Relaxed crystal structures

HfMnSb (F-43m), relaxed in r2SCAN:
{"group": "F-43m", "cell": {"a": 6.257}, "sites": [["Hf", "4a", 0, 0, 0], ["Mn", "4c", 0.25, 0.25, 0.25], ["Sb", "4b", 0.5, 0.5, 0.5]]}
